Relaxed structures: Im-3m Na(110) on I41md TaAs(101)

10 cells of Na(110) on 6 of TaAs(101), with [1-1-2] along [010]; the film is strained by +0.7% and +0.6% in the plane and −0.4% along its normal. The learned potential PET-MAD placed the film on the substrate, for up to three pairs of terminations. DFT then relaxed up to 6 Å on each side of the interface, with the rest of the substrate held and the rest of the film rigid, and the same atoms of each slab alone.

The interface (As48Na40Ta48), relaxed in r2SCAN+rVV10:
136
Lattice="-10.3123 0 0 -3.4374 -12.1658 0 0 0 35.84" pbc="T T F"
Ta -12.033 -12.031 6.595
Ta -8.596 -12.031 6.595
Ta -5.158 -12.031 6.595
Ta -10.315 -5.949 6.595
Ta -6.877 -5.949 6.595
Ta -3.44 -5.949 6.595
Ta -10.312 -9.868 7.278
Ta -6.875 -9.868 7.278
Ta -3.437 -9.868 7.278
Ta -8.594 -3.785 7.278
Ta -5.156 -3.785 7.278
Ta -1.719 -3.785 7.278
As -12.031 -7.788 7.568
As -8.594 -7.788 7.568
As -5.156 -7.788 7.568
As -10.312 -1.706 7.568
As -6.875 -1.706 7.568
As -3.437 -1.706 7.568
As -12.03 -11.035 8.798
As -8.593 -11.035 8.798
As -5.155 -11.035 8.798
As -10.311 -4.952 8.798
As -6.874 -4.952 8.798
As -3.437 -4.952 8.798
Ta -10.313 -7.396 9.645
Ta -6.875 -7.396 9.645
Ta -3.438 -7.396 9.645
Ta -8.594 -1.312 9.645
Ta -5.157 -1.312 9.645
Ta -1.719 -1.312 9.645
Ta -10.311 -10.656 10.622
Ta -6.873 -10.656 10.622
Ta -3.436 -10.656 10.622
Ta -8.592 -4.574 10.622
Ta -5.155 -4.574 10.622
Ta -1.717 -4.574 10.622
As -12.031 -8.747 11.076
As -8.594 -8.747 11.076
As -5.156 -8.747 11.076
As -10.312 -2.664 11.076
As -6.875 -2.664 11.076
As -3.437 -2.664 11.076
As -12.031 -12.119 11.915
As -8.594 -12.119 11.915
As -5.156 -12.119 11.915
As -10.312 -6.036 11.915
As -6.875 -6.036 11.915
As -3.437 -6.036 11.915
Ta -10.312 -8.397 13.012
Ta -6.875 -8.397 13.012
Ta -3.437 -8.397 13.012
Ta -8.594 -2.314 13.012
Ta -5.156 -2.314 13.012
Ta -1.719 -2.314 13.012
Ta -10.312 -11.657 13.84
Ta -6.878 -11.656 13.841
Ta -3.436 -11.657 13.841
Ta -8.589 -5.582 13.845
Ta -5.154 -5.575 13.84
Ta -1.721 -5.582 13.844
As -12.029 -9.781 14.434
As -8.597 -9.78 14.434
As -5.158 -9.783 14.432
As -10.314 -3.706 14.418
As -6.875 -3.701 14.423
As -3.436 -3.7 14.424
As -10.31 -7.004 15.18
As -6.86 -7 15.186
As -3.447 -7.001 15.187
As -8.592 -0.913 15.176
As -5.159 -0.914 15.177
As -1.721 -0.912 15.173
Ta -10.314 -9.301 16.409
Ta -6.879 -9.305 16.397
Ta -3.438 -9.307 16.393
Ta -8.604 -3.219 16.372
Ta -5.156 -3.22 16.381
Ta -1.711 -3.213 16.378
Ta -12.028 -6.475 17.038
Ta -8.586 -6.464 17.034
Ta -10.319 -0.401 17.031
Ta -3.436 -0.395 17.039
Ta -5.151 -6.473 17.077
Ta -6.875 -0.408 17.052
As -12.033 -10.739 17.805
As -8.595 -10.736 17.806
As -5.162 -10.711 17.83
As -10.313 -4.63 17.82
As -6.887 -4.612 17.789
As -3.416 -4.62 17.783
As -10.293 -7.791 18.524
As -6.884 -7.82 18.506
As -3.419 -7.832 18.509
As -8.59 -1.781 18.499
As -5.148 -1.774 18.505
As -1.751 -1.766 18.509
Na -3.53 -11.899 20.117
Na -5.11 -4.17 20.099
Na -8.4 -5.786 20.163
Na -1.852 -5.837 20.155
Na -3.466 -0.133 20.246
Na -8.574 -9.263 20.321
Na -11.941 -9.224 20.304
Na -10.338 -3.007 20.355
Na -6.928 -0.486 20.392
Na -5.158 -8.783 20.479
Na -3.163 -2.131 23.239
Na -6.786 -3.133 23.325
Na -10.183 -7.935 23.374
Na -6.738 -6.871 23.39
Na -10 -11.483 23.542
Na -6.585 -10.56 23.473
Na -3.213 -9.367 23.539
Na -3.355 -5.749 23.46
Na -10.189 -4.476 23.549
Na -9.993 -0.757 23.509
Na -4.942 -11.7 26.387
Na -11.817 -10.483 26.387
Na -8.379 -9.266 26.387
Na -4.942 -8.05 26.387
Na -11.817 -6.833 26.387
Na -8.379 -5.617 26.387
Na -4.942 -4.4 26.387
Na -1.504 -3.183 26.387
Na -8.379 -1.967 26.387
Na -4.942 -0.75 26.387
Na -10.098 -11.696 29.331
Na -6.66 -10.479 29.331
Na -3.223 -9.262 29.331
Na -10.098 -8.046 29.331
Na -6.66 -6.829 29.331
Na -3.223 -5.613 29.331
Na -10.098 -4.396 29.331
Na -6.66 -3.179 29.331
Na -3.223 -1.963 29.331
Na -10.098 -0.746 29.331

The strained slab of Im-3m Na(110) alone (Na40), relaxed in r2SCAN+rVV10:
40
Lattice="-10.3123 0 0 -3.4374 -12.1658 0 0 0 22.4" pbc="T T F"
Na -4.912 -11.624 6.844
Na -11.772 -10.392 6.803
Na -8.316 -9.212 6.837
Na -4.896 -7.975 6.835
Na -11.782 -6.741 6.813
Na -8.327 -5.515 6.838
Na -4.865 -4.319 6.847
Na -1.415 -3.101 6.829
Na -4.875 -0.699 6.8
Na -8.314 -1.864 6.875
Na -10.061 -11.657 9.682
Na -6.633 -10.434 9.728
Na -3.192 -9.218 9.716
Na -10.077 -8.003 9.703
Na -6.641 -6.784 9.716
Na -3.196 -5.57 9.72
Na -10.067 -4.354 9.725
Na -6.616 -3.141 9.725
Na -3.187 -1.921 9.704
Na -10.074 -0.691 9.734
Na -4.935 -11.683 12.656
Na -11.81 -10.467 12.656
Na -8.372 -9.25 12.656
Na -4.935 -8.034 12.656
Na -11.81 -6.817 12.656
Na -8.372 -5.6 12.656
Na -4.935 -4.384 12.656
Na -1.498 -3.167 12.656
Na -8.372 -1.95 12.656
Na -4.935 -0.734 12.656
Na -10.091 -11.679 15.6
Na -6.653 -10.463 15.6
Na -3.216 -9.246 15.6
Na -10.091 -8.029 15.6
Na -6.654 -6.813 15.6
Na -3.216 -5.596 15.6
Na -10.091 -4.38 15.6
Na -6.653 -3.163 15.6
Na -3.216 -1.946 15.6
Na -10.091 -0.73 15.6

The interface (As48Na40Ta48), relaxed in r2SCAN+rVV10:
136
Lattice="-10.3123 0 0 -3.4374 -12.1658 0 0 0 38.4" pbc="T T F"
As -12.053 -10.22 7.434
As -8.616 -10.22 7.434
As -5.178 -10.22 7.434
As -10.334 -4.138 7.434
As -6.897 -4.138 7.434
As -3.46 -4.138 7.434
Ta -10.31 -6.244 8.735
Ta -6.873 -6.244 8.735
Ta -3.435 -6.244 8.735
Ta -8.591 -0.161 8.735
Ta -5.154 -0.161 8.735
Ta -1.717 -0.161 8.735
Ta -10.314 -9.811 9.402
Ta -6.876 -9.811 9.402
Ta -3.439 -9.811 9.402
Ta -8.595 -3.728 9.402
Ta -5.158 -3.728 9.402
Ta -1.72 -3.728 9.402
As -12.03 -7.855 9.918
As -8.592 -7.855 9.918
As -5.155 -7.855 9.918
As -10.311 -1.772 9.918
As -6.873 -1.772 9.918
As -3.436 -1.772 9.918
As -12.032 -11.126 10.889
As -8.594 -11.126 10.889
As -5.157 -11.126 10.889
As -10.313 -5.043 10.889
As -6.875 -5.043 10.889
As -3.438 -5.043 10.889
Ta -10.313 -7.436 11.911
Ta -6.875 -7.436 11.911
Ta -3.438 -7.436 11.911
Ta -8.594 -1.353 11.911
Ta -5.157 -1.353 11.911
Ta -1.719 -1.353 11.911
Ta -10.311 -10.707 12.768
Ta -6.874 -10.707 12.768
Ta -3.437 -10.707 12.768
Ta -8.593 -4.624 12.768
Ta -5.155 -4.624 12.768
Ta -1.718 -4.624 12.768
As -12.031 -8.835 13.296
As -8.594 -8.835 13.296
As -5.156 -8.835 13.296
As -10.312 -2.752 13.296
As -6.875 -2.752 13.296
As -3.437 -2.752 13.296
As -12.031 -12.119 14.121
As -8.594 -12.119 14.121
As -5.156 -12.119 14.121
As -10.312 -6.036 14.121
As -6.875 -6.036 14.121
As -3.437 -6.036 14.121
Ta -10.313 -8.404 15.218
Ta -6.873 -8.402 15.221
Ta -3.438 -8.399 15.222
Ta -8.591 -2.318 15.225
Ta -5.156 -2.317 15.229
Ta -1.72 -2.32 15.222
Ta -8.591 -5.598 16.047
Ta -10.309 -11.69 16.055
Ta -6.874 -11.687 16.052
Ta -3.438 -11.691 16.051
Ta -5.157 -5.596 16.054
Ta -1.718 -5.604 16.053
As -12.036 -9.806 16.604
As -8.593 -9.803 16.608
As -5.15 -9.803 16.61
As -10.31 -3.72 16.61
As -6.873 -3.712 16.63
As -3.437 -3.718 16.62
As -10.3 -7.026 17.404
As -6.88 -7.016 17.408
As -3.442 -7.017 17.418
As -8.589 -0.936 17.418
As -5.146 -0.94 17.432
As -1.72 -0.943 17.413
Ta -10.326 -9.357 18.506
Ta -6.868 -9.342 18.504
Ta -3.43 -9.347 18.523
Ta -8.611 -3.257 18.531
Ta -5.145 -3.273 18.546
Ta -1.708 -3.275 18.516
Ta -12.01 -6.454 19.174
Ta -8.596 -6.44 19.185
Ta -5.179 -6.386 19.169
Ta -10.319 -0.335 19.174
Ta -6.876 -0.306 19.177
Ta -3.416 -0.324 19.189
As -12.05 -10.7 20.039
As -5.163 -10.658 20.038
As -8.591 -10.646 20.012
As -6.903 -4.585 20.029
As -3.395 -4.64 20.026
As -10.309 -4.609 20.053
Na -3.741 -8.091 21.59
Na -1.636 -2.274 21.599
Na -10.499 -8.79 21.711
Na -7.061 -8.62 21.657
Na -8.342 -2.04 21.653
Na -5.046 -3.485 22.055
Na -3.576 -11.233 22.414
Na -1.601 -5.51 22.421
Na -8.42 -5.338 22.399
Na -4.787 -0.07 22.367
Na -6.171 -6.277 24.982
Na -6.215 -9.897 25.07
Na -2.757 -8.554 25.101
Na -9.652 -7.348 25.128
Na -9.89 -3.681 25.139
Na -2.841 -1.363 25.102
Na -9.821 -10.943 25.177
Na -6.417 -2.516 25.173
Na -3 -4.869 25.363
Na -9.679 -0.195 25.392
Na -4.575 -11.016 28.148
Na -11.45 -9.799 28.148
Na -8.013 -8.583 28.148
Na -4.575 -7.366 28.148
Na -11.45 -6.15 28.148
Na -8.013 -4.933 28.148
Na -4.575 -3.716 28.148
Na -1.138 -2.5 28.148
Na -8.013 -1.283 28.148
Na -4.575 -0.067 28.148
Na -9.731 -11.012 31.093
Na -6.294 -9.795 31.093
Na -2.857 -8.579 31.093
Na -9.731 -7.362 31.093
Na -6.294 -6.146 31.093
Na -2.857 -4.929 31.093
Na -9.731 -3.712 31.093
Na -6.294 -2.496 31.093
Na -2.857 -1.279 31.093
Na -9.731 -0.063 31.093
